Relaxed structures from a DFT study of Fe on Sc's site at the coherent twin boundary on (111) in Al3Sc (Pm-3m)

They can include metastable forms and reference structures, such as a clean host or a free molecule. Learned potentials proposed many of the starting structures, and made any amorphous part.

A guest at one site (Al126FeSc41, net moment 3.4 μB), relaxed in r2SCAN:
168
Lattice="8.6692 -5.0052 0 0 10.0104 0 0 0 32.9508" pbc="T T T"
Sc 5.783 -3.336 1.242
Al 1.448 -0.832 1.247
Al 4.338 -0.832 1.247
Al 7.226 -0.832 1.244
Al 0.004 1.668 1.247
Al 5.782 1.668 1.247
Al 1.449 4.172 1.247
Al 4.337 4.172 1.247
Al 7.229 4.173 1.244
Sc 0.003 6.674 1.242
Al 2.893 6.673 1.244
Sc 2.893 1.669 1.267
Al 4.339 -2.505 3.604
Al 7.224 -2.501 3.604
Sc 0.008 0.004 3.62
Al 2.893 0.003 3.627
Sc 5.778 0.004 3.62
Al 1.45 2.502 3.627
Al 4.336 2.502 3.627
Al 7.231 2.504 3.604
Al 0.001 5.009 3.604
Sc 2.893 5.001 3.62
Al 5.785 5.009 3.604
Al 1.446 7.505 3.604
Al 7.246 -4.159 5.966
Al 5.764 -1.657 5.966
Sc 8.637 -1.647 5.962
Al 7.209 0.846 5.966
Al 1.482 0.855 6.018
Al 4.303 0.855 6.018
Al 2.893 3.298 6.018
Sc 5.817 3.358 5.962
Al 1.447 5.819 5.966
Al 4.338 5.819 5.966
Sc 2.893 8.303 5.962
Al 0.022 8.353 5.966
Sc 5.783 -3.336 8.292
Al 7.112 -0.767 8.292
Al 1.439 -0.745 8.292
Al 4.346 -0.745 8.292
Al 0.076 1.617 8.292
Al 5.71 1.617 8.292
Fe 2.893 1.669 8.292
Al 1.529 4.135 8.292
Al 4.257 4.135 8.292
Al 7.343 4.239 8.292
Al 2.893 6.541 8.292
Sc 0.003 6.674 8.292
Al 7.246 -4.159 10.617
Al 5.764 -1.657 10.617
Sc 8.638 -1.647 10.622
Al 7.209 0.846 10.617
Al 1.482 0.855 10.565
Al 4.303 0.855 10.565
Al 2.893 3.298 10.565
Sc 5.817 3.358 10.622
Al 1.447 5.819 10.617
Al 4.338 5.819 10.617
Sc 2.893 8.303 10.622
Al 0.022 8.353 10.617
Al 4.339 -2.505 12.979
Al 7.224 -2.501 12.979
Sc 0.008 0.004 12.964
Al 2.893 0.003 12.956
Sc 5.778 0.004 12.964
Al 1.45 2.502 12.956
Al 4.336 2.502 12.956
Al 7.231 2.504 12.979
Al 0.001 5.009 12.979
Sc 2.893 5.001 12.964
Al 5.785 5.009 12.979
Al 1.446 7.505 12.979
Sc 5.783 -3.336 15.341
Al 1.448 -0.832 15.336
Al 4.338 -0.832 15.336
Al 7.226 -0.832 15.34
Al 0.004 1.668 15.336
Sc 2.893 1.669 15.316
Al 5.782 1.668 15.336
Al 1.449 4.172 15.336
Al 4.337 4.172 15.336
Al 7.229 4.173 15.34
Sc 0.003 6.674 15.341
Al 2.893 6.673 15.34
Al 7.229 -4.171 17.701
Sc 2.893 -1.669 17.7
Al 5.782 -1.666 17.701
Al 1.447 0.835 17.696
Al 4.338 0.835 17.696
Al 7.226 0.835 17.701
Sc 0.002 3.338 17.7
Al 2.893 3.338 17.696
Sc 5.784 3.338 17.7
Al 1.449 5.839 17.701
Al 4.336 5.839 17.701
Al 0.004 8.345 17.701
Al 4.336 -2.501 20.064
Al 7.229 -2.501 20.064
Sc 0.004 0.001 20.071
Al 2.893 -0.001 20.062
Sc 5.782 0.001 20.071
Al 1.447 2.504 20.062
Al 4.339 2.504 20.062
Al 7.226 2.505 20.064
Al 0.003 5.004 20.064
Sc 2.893 5.005 20.071
Al 5.783 5.004 20.064
Al 1.45 7.51 20.064
Sc 5.783 -3.336 22.436
Al 1.45 -0.834 22.419
Al 4.336 -0.834 22.419
Al 7.228 -0.834 22.419
Al 0.004 1.671 22.419
Sc 2.893 1.669 22.432
Al 5.782 1.671 22.419
Al 1.446 4.17 22.419
Al 4.339 4.17 22.419
Al 7.227 4.171 22.419
Sc 0.003 6.674 22.436
Al 2.893 6.676 22.419
Al 7.301 -4.212 24.767
Sc 2.893 -1.669 24.767
Al 5.782 -1.583 24.767
Al 1.377 0.794 24.767
Al 4.408 0.794 24.767
Al 7.154 0.794 24.767
Sc 0.002 3.338 24.767
Sc 5.784 3.338 24.767
Al 2.893 3.419 24.767
Al 1.521 5.797 24.767
Al 4.265 5.797 24.767
Al 0.004 8.427 24.767
Sc 5.783 -3.336 27.098
Al 1.45 -0.834 27.115
Al 4.336 -0.834 27.115
Al 7.228 -0.834 27.115
Al 0.004 1.671 27.115
Sc 2.893 1.669 27.102
Al 5.782 1.671 27.115
Al 1.446 4.17 27.115
Al 4.339 4.17 27.115
Al 7.227 4.171 27.115
Sc 0.003 6.674 27.098
Al 2.893 6.676 27.115
Al 4.336 -2.501 29.47
Al 7.229 -2.501 29.47
Sc 0.004 0.001 29.463
Al 2.893 -0.001 29.472
Sc 5.782 0.001 29.463
Al 1.447 2.504 29.472
Al 4.339 2.504 29.472
Al 7.226 2.505 29.47
Al 0.003 5.004 29.47
Sc 2.893 5.005 29.463
Al 5.783 5.004 29.47
Al 1.45 7.51 29.47
Al 7.229 -4.171 31.833
Sc 2.893 -1.669 31.834
Al 5.782 -1.666 31.833
Al 1.447 0.835 31.838
Al 4.338 0.835 31.838
Al 7.226 0.835 31.833
Sc 0.002 3.338 31.834
Al 2.893 3.338 31.838
Sc 5.783 3.338 31.834
Al 1.449 5.839 31.833
Al 4.336 5.839 31.833
Al 0.004 8.345 31.833

A guest at one site (Al126FeSc41, net moment 2.8 μB), relaxed in r2SCAN:
168
Lattice="8.6692 -5.0052 0 0 10.0104 0 0 0 32.9508" pbc="T T T"
Sc 5.783 -3.338 1.24
Al 1.448 -0.834 1.24
Al 4.337 -0.835 1.24
Al 7.228 -0.835 1.24
Al 0.003 1.669 1.24
Sc 2.894 1.669 1.24
Al 1.447 4.171 1.24
Sc 0.002 6.674 1.24
Al 2.893 6.674 1.24
Al 5.783 1.671 1.253
Al 4.34 4.17 1.253
Al 7.225 4.17 1.252
Al 7.223 -2.517 3.608
Sc 0.026 0.013 3.597
Al 2.903 0.011 3.608
Sc 5.782 -0.026 3.597
Al 8.662 0.011 3.608
Al 1.462 2.506 3.608
Al 4.364 2.518 3.633
Al 7.201 2.518 3.633
Sc 2.87 5.018 3.597
Al 5.782 4.974 3.633
Al 1.433 7.511 3.608
Al 4.342 7.493 3.608
Fe 5.782 3.337 5.812
Al 5.782 -1.66 5.944
Al 1.44 0.83 5.944
Al 4.371 0.903 5.941
Al 7.193 0.904 5.94
Al 2.969 3.332 5.941
Al 8.595 3.332 5.94
Al 1.455 5.835 5.944
Al 4.38 5.775 5.941
Al 7.184 5.775 5.94
Sc 2.892 -1.669 5.971
Sc 0.003 3.337 5.972
Al 5.782 1.703 8.216
Al 4.367 4.154 8.216
Al 7.197 4.154 8.216
Al 8.637 -3.448 8.265
Sc 5.782 -3.285 8.293
Al 4.416 -0.749 8.265
Al 7.147 -0.749 8.265
Sc 2.847 1.642 8.293
Al 1.561 4.197 8.265
Sc 0.047 6.647 8.293
Al 2.926 6.562 8.265
Al 1.334 9.202 8.265
Sc 2.892 -1.669 10.58
Al 5.781 -1.65 10.631
Al 1.431 0.825 10.631
Al 4.332 0.841 10.627
Al 7.231 0.841 10.627
Sc 0.002 3.337 10.58
Al 2.896 3.329 10.627
Sc 5.781 3.337 10.619
Al 8.667 3.329 10.627
Al 1.463 5.83 10.631
Al 4.345 5.84 10.627
Al 7.218 5.84 10.627
Al 4.338 -2.502 12.973
Al 7.225 -2.502 12.973
Al 2.891 0 12.973
Sc 5.781 0.006 12.973
Al 1.447 2.501 12.973
Al 4.334 2.501 12.987
Al 7.229 2.501 12.987
Al 0.003 5.006 12.973
Sc 2.897 5.002 12.973
Al 5.781 5.008 12.987
Sc 8.666 5.002 12.973
Al 1.447 7.506 12.973
Sc 5.781 -3.335 15.346
Al 1.445 -0.834 15.339
Al 4.338 -0.833 15.339
Al 7.225 -0.833 15.339
Al 0.001 1.666 15.339
Sc 2.89 1.667 15.346
Al 5.781 1.669 15.342
Al 1.449 4.171 15.339
Al 4.337 4.17 15.342
Al 7.226 4.17 15.342
Sc 0.003 6.673 15.346
Al 2.892 6.671 15.339
Al 7.226 -4.172 17.705
Sc 2.892 -1.669 17.699
Al 5.781 -1.668 17.704
Al 1.446 0.834 17.704
Al 4.337 0.834 17.705
Al 7.226 0.834 17.705
Sc 0.002 3.337 17.699
Al 2.892 3.337 17.705
Sc 5.781 3.337 17.703
Al 1.447 5.839 17.704
Al 4.336 5.838 17.705
Al 0.001 8.342 17.705
Al 4.336 -2.502 20.066
Al 7.228 -2.502 20.066
Sc 0.003 0 20.074
Al 2.892 -0.002 20.066
Sc 5.782 -0.001 20.074
Al 1.446 2.503 20.066
Al 4.338 2.503 20.067
Al 7.225 2.503 20.067
Al 0.002 5.004 20.066
Sc 2.891 5.005 20.074
Al 5.782 5.003 20.067
Al 1.448 7.508 20.066
Sc 5.782 -3.337 22.436
Al 1.449 -0.836 22.42
Al 4.335 -0.835 22.42
Al 7.228 -0.835 22.42
Al 0.002 1.67 22.42
Sc 2.892 1.668 22.436
Al 5.782 1.67 22.421
Al 1.446 4.17 22.42
Al 4.338 4.17 22.421
Al 7.225 4.17 22.421
Sc 0.002 6.673 22.436
Al 2.892 6.675 22.42
Al 7.299 -4.213 24.767
Sc 2.892 -1.669 24.767
Al 5.782 -1.585 24.767
Al 1.375 0.792 24.767
Al 4.41 0.793 24.767
Al 7.154 0.793 24.767
Sc 0.002 3.337 24.767
Sc 5.782 3.337 24.768
Al 2.893 3.42 24.767
Al 1.52 5.797 24.767
Al 4.265 5.797 24.767
Al 0.002 8.425 24.767
Sc 5.782 -3.337 27.097
Al 1.449 -0.835 27.114
Al 4.336 -0.835 27.114
Al 7.228 -0.835 27.114
Al 0.003 1.67 27.114
Sc 2.893 1.668 27.097
Al 5.782 1.671 27.114
Al 1.446 4.17 27.114
Al 4.34 4.169 27.114
Al 7.225 4.169 27.114
Sc 0.002 6.674 27.097
Al 2.892 6.675 27.114
Al 4.337 -2.502 29.468
Al 7.228 -2.502 29.468
Sc 0.003 0 29.458
Al 2.893 -0.001 29.468
Sc 5.782 0 29.458
Al 1.447 2.503 29.468
Al 4.338 2.503 29.47
Al 7.227 2.503 29.47
Al 0.003 5.004 29.468
Sc 2.893 5.005 29.458
Al 5.782 5.005 29.47
Al 1.449 7.508 29.468
Al 7.227 -4.171 31.829
Sc 2.893 -1.668 31.832
Al 5.782 -1.668 31.827
Al 1.447 0.834 31.827
Al 4.338 0.835 31.829
Al 7.227 0.835 31.829
Sc 0.003 3.337 31.832
Al 2.893 3.337 31.829
Sc 5.782 3.337 31.849
Al 1.449 5.839 31.827
Al 4.338 5.839 31.829
Al 0.002 8.342 31.829

A guest at one site (Al126FeSc41, net moment 3.2 μB), relaxed in r2SCAN:
168
Lattice="8.6692 -5.0052 0 0 10.0104 0 0 0 32.9508" pbc="T T T"
Sc 5.753 -3.318 1.241
Sc 2.916 1.687 1.241
Sc 0 6.646 1.241
Al 1.409 -0.81 1.312
Al 4.321 -0.825 1.258
Al 7.226 -0.845 1.258
Al 0 1.629 1.313
Al 5.791 1.68 1.258
Al 1.443 4.16 1.258
Al 4.348 4.18 1.258
Al 7.26 4.195 1.312
Al 2.878 6.686 1.258
Al 7.257 -2.553 3.601
Al 4.335 -2.499 3.599
Fe 0 0.003 3.636
Al 2.826 0.003 3.601
Sc 5.779 0.004 3.607
Al 1.412 2.452 3.601
Al 4.334 2.506 3.599
Al 7.255 2.562 3.601
Al 0 5.009 3.6
Sc 2.89 5.009 3.607
Al 5.843 5.008 3.601
Al 1.414 7.567 3.601
Al 7.254 -4.184 5.89
Al 5.791 -1.674 5.935
Al 1.415 0.821 5.89
Al 4.32 0.833 5.935
Al 7.227 0.853 5.935
Al 2.878 3.331 5.935
Al 4.349 5.838 5.935
Al 1.442 5.859 5.935
Al 0 8.381 5.889
Sc 2.914 -1.679 5.97
Sc 5.755 3.326 5.97
Sc 0 3.369 5.97
Sc 5.783 -3.335 8.28
Al 1.367 -0.786 8.275
Al 4.408 -0.788 8.286
Al 7.151 -0.788 8.287
Al 0 1.581 8.276
Al 5.779 1.587 8.286
Sc 2.886 1.67 8.28
Al 1.518 4.217 8.287
Al 4.261 4.217 8.286
Al 7.302 4.22 8.275
Al 2.89 6.592 8.286
Sc 0 6.682 8.28
Al 7.219 -4.165 10.632
Sc 2.888 -1.664 10.618
Al 5.78 -1.669 10.631
Al 1.45 0.84 10.632
Al 4.331 0.839 10.631
Al 7.227 0.839 10.631
Sc 0 3.338 10.618
Al 2.889 3.336 10.631
Sc 5.781 3.341 10.618
Al 1.442 5.845 10.631
Al 4.338 5.844 10.631
Al 0 8.339 10.632
Al 4.335 -2.5 12.989
Al 7.223 -2.501 12.988
Sc 0 0.003 12.98
Al 2.89 0.004 12.988
Sc 5.779 0.003 12.977
Al 1.446 2.504 12.988
Al 4.334 2.505 12.989
Al 7.226 2.504 12.988
Al 0 5.008 12.989
Sc 2.89 5.008 12.977
Al 5.779 5.009 12.988
Al 1.443 7.51 12.988
Sc 5.779 -3.334 15.353
Al 1.443 -0.831 15.35
Al 4.336 -0.831 15.35
Al 7.223 -0.831 15.35
Al 0 1.669 15.35
Sc 2.89 1.671 15.353
Al 5.779 1.669 15.35
Al 1.446 4.174 15.35
Al 4.333 4.174 15.35
Al 7.226 4.174 15.35
Sc 0 6.675 15.353
Al 2.89 6.674 15.35
Al 7.225 -4.17 17.714
Sc 2.89 -1.667 17.711
Al 5.78 -1.665 17.714
Al 1.444 0.836 17.714
Al 4.336 0.835 17.714
Al 7.223 0.836 17.714
Sc 0 3.339 17.711
Al 2.889 3.34 17.714
Sc 5.779 3.339 17.711
Al 1.446 5.841 17.714
Al 4.333 5.84 17.714
Al 0 8.345 17.714
Al 4.333 -2.5 20.077
Al 7.226 -2.5 20.077
Sc 0 0.002 20.086
Al 2.89 0 20.077
Sc 5.779 0.002 20.085
Al 1.443 2.505 20.077
Al 4.336 2.505 20.077
Al 7.223 2.506 20.077
Al 0 5.005 20.077
Sc 2.89 5.007 20.085
Al 5.779 5.005 20.077
Al 1.446 7.511 20.077
Sc 5.78 -3.335 22.447
Al 1.447 -0.834 22.432
Al 4.333 -0.833 22.432
Al 7.226 -0.833 22.432
Al 0 1.673 22.432
Sc 2.889 1.67 22.447
Al 5.779 1.672 22.432
Al 1.443 4.172 22.432
Al 4.336 4.172 22.432
Al 7.222 4.172 22.432
Sc 0 6.676 22.447
Al 2.89 6.677 22.432
Al 7.296 -4.21 24.78
Sc 2.889 -1.666 24.78
Al 5.779 -1.583 24.78
Al 1.373 0.795 24.78
Al 4.407 0.795 24.78
Al 7.152 0.794 24.78
Sc 0 3.338 24.78
Sc 5.78 3.339 24.78
Al 2.89 3.423 24.78
Al 1.517 5.799 24.78
Al 4.262 5.8 24.78
Al 0 8.428 24.78
Sc 5.779 -3.334 27.11
Al 1.447 -0.833 27.132
Al 4.333 -0.833 27.127
Al 7.226 -0.833 27.127
Al 0 1.673 27.132
Sc 2.89 1.671 27.11
Al 5.779 1.673 27.127
Al 1.443 4.173 27.127
Al 4.336 4.173 27.127
Al 7.222 4.172 27.132
Sc 0 6.676 27.109
Al 2.89 6.678 27.127
Al 4.332 -2.499 29.479
Al 7.225 -2.498 29.482
Sc 0 0.003 29.495
Al 2.89 0.001 29.482
Sc 5.779 0.003 29.474
Al 1.444 2.507 29.482
Al 4.337 2.507 29.479
Al 7.222 2.506 29.482
Al 0 5.006 29.479
Sc 2.89 5.008 29.474
Al 5.779 5.006 29.482
Al 1.447 7.511 29.482
Al 5.779 -1.663 31.842
Al 4.337 0.837 31.842
Al 7.223 0.836 31.842
Al 2.89 3.342 31.842
Al 1.446 5.841 31.842
Al 4.332 5.842 31.842
Al 7.226 -4.169 31.859
Sc 2.885 -1.663 31.851
Al 1.443 0.836 31.859
Sc 0 3.335 31.851
Sc 5.784 3.343 31.851
Al 0 8.348 31.859

A guest at one site (Al126FeSc41, net moment 3.1 μB), relaxed in r2SCAN:
168
Lattice="8.6692 -5.0052 0 0 10.0104 0 0 0 32.9508" pbc="T T T"
Sc 5.784 -3.335 1.23
Al 1.483 -0.773 1.234
Al 4.306 -0.774 1.235
Al 7.227 -0.831 1.234
Al 0.072 1.67 1.234
Fe 2.894 1.67 1.243
Al 5.717 1.669 1.234
Al 1.484 4.115 1.234
Al 4.305 4.115 1.234
Al 7.231 4.174 1.234
Sc 0.005 6.676 1.23
Al 2.895 6.673 1.234
Al 2.894 0.041 3.527
Al 1.484 2.485 3.527
Al 4.305 2.485 3.527
Al 4.339 -2.487 3.576
Al 7.241 -2.508 3.576
Sc 5.813 -0.015 3.6
Al 7.217 2.498 3.576
Al 0.017 5 3.576
Sc 2.894 5.04 3.6
Al 5.772 5 3.576
Sc 8.646 4.991 3.6
Al 1.449 7.523 3.576
Al 7.226 -4.168 5.935
Sc 2.894 -1.663 5.946
Al 5.784 -1.67 5.935
Al 1.452 0.838 5.915
Al 4.336 0.838 5.915
Al 7.232 0.837 5.935
Sc 0.007 3.337 5.945
Al 2.894 3.335 5.915
Sc 5.781 3.337 5.946
Al 1.447 5.843 5.935
Al 4.342 5.843 5.935
Al 0.004 8.341 5.935
Sc 5.783 -3.336 8.278
Al 1.377 -0.791 8.278
Al 4.41 -0.791 8.279
Al 7.157 -0.792 8.28
Al 0.004 1.587 8.278
Al 5.783 1.587 8.278
Sc 2.894 1.67 8.257
Al 1.52 4.214 8.279
Al 4.267 4.214 8.278
Al 7.3 4.214 8.28
Al 2.894 6.592 8.28
Sc 0.004 6.675 8.278
Al 7.228 -4.169 10.624
Sc 2.893 -1.668 10.611
Al 5.782 -1.667 10.624
Al 1.45 0.836 10.623
Al 4.337 0.836 10.623
Al 7.227 0.836 10.624
Sc 0.003 3.338 10.611
Al 2.893 3.336 10.623
Sc 5.783 3.338 10.611
Al 1.448 5.84 10.624
Al 4.338 5.84 10.624
Al 0.004 8.343 10.624
Al 4.339 -2.502 12.981
Al 7.227 -2.502 12.981
Sc 0.004 0.001 12.973
Al 2.893 0.003 12.978
Sc 5.782 0.001 12.973
Al 1.45 2.503 12.978
Al 4.336 2.503 12.978
Al 7.228 2.503 12.981
Al 0.003 5.007 12.981
Sc 2.893 5.005 12.973
Al 5.782 5.007 12.981
Al 1.447 7.508 12.981
Sc 5.782 -3.336 15.347
Al 1.447 -0.833 15.344
Al 4.338 -0.833 15.344
Al 7.226 -0.833 15.344
Al 0.003 1.668 15.344
Sc 2.892 1.669 15.345
Al 5.782 1.668 15.344
Al 1.448 4.172 15.344
Al 4.337 4.172 15.344
Al 7.228 4.173 15.344
Sc 0.003 6.674 15.347
Al 2.892 6.673 15.344
Al 7.228 -4.171 17.708
Sc 2.892 -1.668 17.704
Al 5.782 -1.666 17.708
Al 1.446 0.834 17.707
Al 4.338 0.834 17.707
Al 7.226 0.834 17.708
Sc 0.002 3.338 17.704
Al 2.892 3.339 17.707
Sc 5.783 3.338 17.704
Al 1.449 5.839 17.708
Al 4.336 5.839 17.708
Al 0.003 8.344 17.708
Al 4.336 -2.501 20.072
Al 7.228 -2.501 20.072
Sc 0.003 0.001 20.079
Al 2.892 -0.002 20.07
Sc 5.782 0.001 20.079
Al 1.445 2.505 20.07
Al 4.339 2.505 20.07
Al 7.225 2.505 20.072
Al 0.002 5.004 20.072
Sc 2.892 5.006 20.079
Al 5.782 5.004 20.072
Al 1.449 7.509 20.072
Sc 5.782 -3.336 22.447
Al 1.45 -0.834 22.425
Al 4.335 -0.834 22.425
Al 7.228 -0.834 22.425
Al 0.003 1.672 22.425
Sc 2.892 1.669 22.437
Al 5.782 1.672 22.425
Al 1.446 4.17 22.425
Al 4.339 4.17 22.425
Al 7.226 4.172 22.425
Sc 0.003 6.675 22.447
Al 2.893 6.675 22.425
Al 7.304 -4.211 24.775
Sc 2.893 -1.67 24.771
Al 5.78 -1.58 24.775
Al 1.384 0.798 24.778
Al 4.402 0.798 24.778
Al 7.151 0.794 24.775
Sc 0 3.34 24.771
Sc 5.785 3.34 24.771
Al 2.893 3.413 24.778
Al 1.522 5.795 24.775
Al 4.264 5.795 24.775
Al 0.006 8.43 24.775
Sc 5.783 -3.335 27.104
Al 1.451 -0.832 27.122
Al 4.336 -0.832 27.122
Al 7.229 -0.833 27.118
Al 0.005 1.672 27.122
Sc 2.893 1.67 27.139
Al 5.781 1.672 27.122
Al 1.448 4.17 27.122
Al 4.339 4.17 27.122
Al 7.227 4.172 27.118
Sc 0.004 6.675 27.104
Al 2.893 6.676 27.118
Al 4.338 -2.5 29.474
Al 7.229 -2.5 29.474
Sc 0.008 0.004 29.472
Al 2.894 0.003 29.496
Sc 5.78 0.004 29.472
Al 1.45 2.504 29.496
Al 4.338 2.504 29.496
Al 7.228 2.505 29.474
Al 0.004 5.006 29.474
Sc 2.894 5.003 29.472
Al 5.784 5.006 29.474
Al 1.45 7.51 29.474
Al 7.245 -4.164 31.841
Al 5.772 -1.655 31.841
Sc 8.645 -1.65 31.829
Al 7.213 0.841 31.841
Sc 5.813 3.355 31.829
Al 1.453 5.825 31.841
Al 4.335 5.825 31.841
Sc 2.894 8.311 31.829
Al 0.017 8.355 31.841
Al 1.484 0.856 31.893
Al 4.304 0.856 31.894
Al 2.894 3.299 31.893
